Relaxed structures from a DFT study of S on Si's site next to interstitial O in Si (Fd-3m)

They can include metastable forms, forms that only their symmetry keeps from distorting, and reference structures, such as a clean host or a free molecule. Many lattices were held, and may come from another functional. Learned potentials proposed many of the starting structures, and made any amorphous part.

A supercell with the defect (1 O, 1 S and 63 Si atoms), relaxed in r2SCAN:
65
Lattice="10.8884 0 0 0 0 10.8885 0 -10.8885 0" pbc="T T T"
Si 3.285 -1.923 0.387
O 2.115 -0.773 0.542
Si 0.927 -10.453 0.595
Si 6.134 -10.223 0.681
Si 3.405 -7.49 0.684
Si 8.867 -7.512 0.712
Si 0.698 -4.778 0.676
Si 6.058 -4.695 0.69
Si 8.854 -2.036 0.675
Si 10.315 -8.96 1.965
Si 4.739 -8.886 2.034
Si 2.044 -6.135 2.05
Si 7.464 -6.096 2.031
Si 10.253 -3.375 2.017
Si 4.617 -3.254 1.984
Si 7.499 -0.679 2.045
S 1.5 -0.148 3.031
Si 8.888 -10.217 3.387
Si 0.691 -7.536 3.386
Si 6.118 -7.501 3.404
Si 3.402 -4.736 3.373
Si 8.864 -4.75 3.398
Si 6.095 -2.037 3.368
Si 3.446 -10.135 3.601
Si 0.605 -2.09 3.584
Si 7.518 -8.852 4.739
Si 10.215 -6.154 4.732
Si 4.767 -6.101 4.736
Si 7.464 -3.398 4.733
Si 2.07 -3.434 4.806
Si 4.802 -0.71 4.813
Si 2.049 -8.766 4.878
Si 10.129 -0.694 4.87
Si 6.151 -10.183 6.124
Si 8.855 -7.491 6.124
Si 0.652 -4.791 6.122
Si 6.134 -4.77 6.107
Si 0.671 -10.206 6.168
Si 3.418 -7.404 6.162
Si 8.762 -2.053 6.158
Si 3.405 -2.047 6.161
Si 4.786 -8.806 7.46
Si 10.204 -8.842 7.515
Si 2.021 -6.117 7.508
Si 7.491 -6.127 7.48
Si 4.784 -3.418 7.483
Si 10.164 -3.422 7.452
Si 2.043 -0.679 7.51
Si 7.478 -0.661 7.508
Si 3.449 -10.18 8.804
Si 3.427 -4.806 8.824
Si 0.652 -2.093 8.798
Si 6.166 -2.065 8.828
Si 8.848 -10.207 8.876
Si 0.675 -7.494 8.88
Si 6.144 -7.487 8.858
Si 8.849 -4.784 8.858
Si 2.026 -3.483 10.112
Si 4.849 -0.655 10.115
Si 2.082 -8.852 10.191
Si 7.494 -8.839 10.231
Si 4.778 -6.131 10.217
Si 10.202 -6.137 10.229
Si 7.498 -3.414 10.216
Si 10.223 -0.713 10.18

A supercell with the defect (1 O, 1 S and 63 Si atoms), relaxed in HSE06:
65
Lattice="10.8884 0 0 0 0 10.8885 0 -10.8885 0" pbc="T T T"
Si 3.283 -1.921 0.385
Si 0.929 -10.457 0.593
O 2.112 -0.778 0.552
Si 6.134 -10.222 0.682
Si 3.405 -7.49 0.684
Si 8.869 -7.515 0.715
Si 0.698 -4.777 0.677
Si 6.059 -4.696 0.689
Si 8.853 -2.037 0.676
Si 10.321 -8.967 1.963
Si 4.738 -8.886 2.036
Si 2.045 -6.135 2.05
Si 7.466 -6.097 2.032
Si 10.253 -3.372 2.019
Si 4.617 -3.254 1.981
Si 7.499 -0.679 2.046
S 1.489 -0.135 3.037
Si 8.891 -10.218 3.386
Si 0.691 -7.538 3.384
Si 6.117 -7.5 3.404
Si 3.403 -4.736 3.372
Si 8.864 -4.749 3.397
Si 6.094 -2.038 3.367
Si 3.442 -10.134 3.604
Si 0.606 -2.084 3.587
Si 7.52 -8.851 4.737
Si 10.216 -6.155 4.73
Si 4.767 -6.1 4.736
Si 7.464 -3.398 4.733
Si 2.072 -3.433 4.806
Si 4.8 -0.712 4.812
Si 2.047 -8.765 4.878
Si 10.13 -0.692 4.871
Si 6.15 -10.184 6.122
Si 8.856 -7.492 6.124
Si 0.653 -4.791 6.12
Si 6.135 -4.77 6.107
Si 0.673 -10.206 6.168
Si 3.416 -7.403 6.162
Si 8.762 -2.052 6.158
Si 3.405 -2.048 6.163
Si 4.787 -8.805 7.458
Si 10.205 -8.842 7.514
Si 2.021 -6.116 7.508
Si 7.493 -6.128 7.48
Si 4.785 -3.419 7.484
Si 10.165 -3.423 7.45
Si 2.043 -0.679 7.51
Si 7.477 -0.661 7.508
Si 3.449 -10.18 8.804
Si 3.427 -4.806 8.825
Si 0.651 -2.093 8.797
Si 6.165 -2.065 8.829
Si 8.847 -10.206 8.875
Si 0.675 -7.494 8.881
Si 6.144 -7.488 8.857
Si 8.85 -4.785 8.858
Si 2.025 -3.482 10.11
Si 4.848 -0.655 10.115
Si 2.083 -8.854 10.191
Si 7.495 -8.839 10.231
Si 4.779 -6.132 10.217
Si 10.202 -6.137 10.23
Si 7.498 -3.414 10.216
Si 10.222 -0.714 10.179

A supercell with the defect (1 O, 1 S and 63 Si atoms), relaxed in PBEsol:
65
Lattice="10.8884 0 0 0 0 10.8885 0 -10.8885 0" pbc="T T T"
Si 3.304 -1.936 0.394
Si 0.933 -10.459 0.634
O 2.135 -0.776 0.568
Si 6.138 -10.224 0.682
Si 3.403 -7.485 0.681
Si 8.861 -7.507 0.716
Si 0.699 -4.785 0.675
Si 6.057 -4.693 0.689
Si 8.849 -2.035 0.673
Si 10.31 -8.958 1.956
Si 4.74 -8.883 2.026
Si 7.46 -6.092 2.03
Si 10.248 -3.379 2.005
Si 4.622 -3.256 1.983
Si 7.501 -0.678 2.05
Si 2.042 -6.138 2.055
S 1.437 -0.096 3.037
Si 8.894 -10.215 3.387
Si 0.685 -7.542 3.384
Si 6.119 -7.505 3.402
Si 8.865 -4.75 3.397
Si 3.409 -4.74 3.37
Si 6.098 -2.041 3.368
Si 3.442 -10.132 3.585
Si 0.603 -2.095 3.564
Si 7.52 -8.854 4.738
Si 10.216 -6.155 4.73
Si 4.77 -6.105 4.733
Si 7.469 -3.399 4.734
Si 2.076 -3.431 4.797
Si 4.796 -0.714 4.806
Si 2.045 -8.769 4.876
Si 10.137 -0.694 4.865
Si 6.143 -10.18 6.119
Si 8.855 -7.491 6.124
Si 0.646 -4.782 6.116
Si 6.136 -4.772 6.104
Si 0.675 -10.21 6.168
Si 3.414 -7.401 6.162
Si 3.4 -2.044 6.163
Si 8.761 -2.047 6.157
Si 4.781 -8.805 7.46
Si 10.204 -8.845 7.512
Si 2.013 -6.114 7.507
Si 7.492 -6.127 7.48
Si 4.783 -3.419 7.478
Si 10.164 -3.413 7.454
Si 2.045 -0.677 7.519
Si 7.475 -0.655 7.508
Si 3.452 -10.182 8.814
Si 3.43 -4.809 8.82
Si 0.656 -2.091 8.809
Si 6.171 -2.073 8.823
Si 8.853 -10.209 8.881
Si 0.674 -7.502 8.882
Si 6.146 -7.491 8.856
Si 8.854 -4.786 8.856
Si 2.031 -3.488 10.115
Si 4.86 -0.66 10.115
Si 2.077 -8.86 10.203
Si 7.497 -8.839 10.232
Si 4.782 -6.133 10.215
Si 10.201 -6.142 10.227
Si 7.501 -3.419 10.214
Si 10.232 -0.709 10.194

A supercell with the defect (1 O, 1 S and 63 Si atoms), relaxed in RPBE:
65
Lattice="10.8884 0 0 0 0 10.8885 0 -10.8885 0" pbc="T T T"
Si 3.307 -1.94 0.39
Si 0.926 -10.451 0.622
O 2.136 -0.775 0.566
Si 6.137 -10.224 0.681
Si 3.403 -7.487 0.681
Si 8.864 -7.51 0.716
Si 0.699 -4.782 0.676
Si 6.06 -4.697 0.69
Si 8.851 -2.036 0.674
Si 10.312 -8.958 1.96
Si 4.74 -8.883 2.027
Si 7.463 -6.095 2.03
Si 10.249 -3.379 2.011
Si 4.624 -3.259 1.981
Si 7.5 -0.679 2.048
Si 2.043 -6.137 2.054
S 1.454 -0.111 3.043
Si 8.89 -10.214 3.386
Si 0.685 -7.537 3.385
Si 6.118 -7.502 3.401
Si 3.407 -4.738 3.369
Si 8.863 -4.75 3.396
Si 6.096 -2.039 3.367
Si 3.447 -10.127 3.593
Si 0.598 -2.096 3.575
Si 7.518 -8.852 4.736
Si 10.214 -6.153 4.731
Si 4.769 -6.103 4.733
Si 7.465 -3.398 4.732
Si 2.074 -3.434 4.801
Si 4.798 -0.713 4.808
Si 2.044 -8.766 4.878
Si 10.131 -0.691 4.868
Si 6.147 -10.182 6.12
Si 8.854 -7.492 6.124
Si 0.649 -4.787 6.119
Si 6.135 -4.771 6.104
Si 0.673 -10.208 6.169
Si 3.417 -7.402 6.161
Si 8.761 -2.051 6.157
Si 3.402 -2.045 6.161
Si 4.784 -8.806 7.459
Si 10.204 -8.843 7.514
Si 2.017 -6.116 7.507
Si 7.491 -6.128 7.48
Si 4.784 -3.419 7.479
Si 10.165 -3.419 7.454
Si 2.043 -0.678 7.515
Si 7.478 -0.657 7.507
Si 3.45 -10.182 8.809
Si 3.43 -4.809 8.821
Si 0.654 -2.092 8.805
Si 6.171 -2.07 8.823
Si 8.851 -10.208 8.879
Si 0.674 -7.497 8.881
Si 6.145 -7.49 8.857
Si 8.851 -4.786 8.857
Si 2.028 -3.489 10.113
Si 4.858 -0.659 10.112
Si 2.078 -8.856 10.197
Si 7.496 -8.839 10.231
Si 4.781 -6.133 10.216
Si 10.201 -6.139 10.229
Si 7.499 -3.418 10.215
Si 10.228 -0.71 10.189
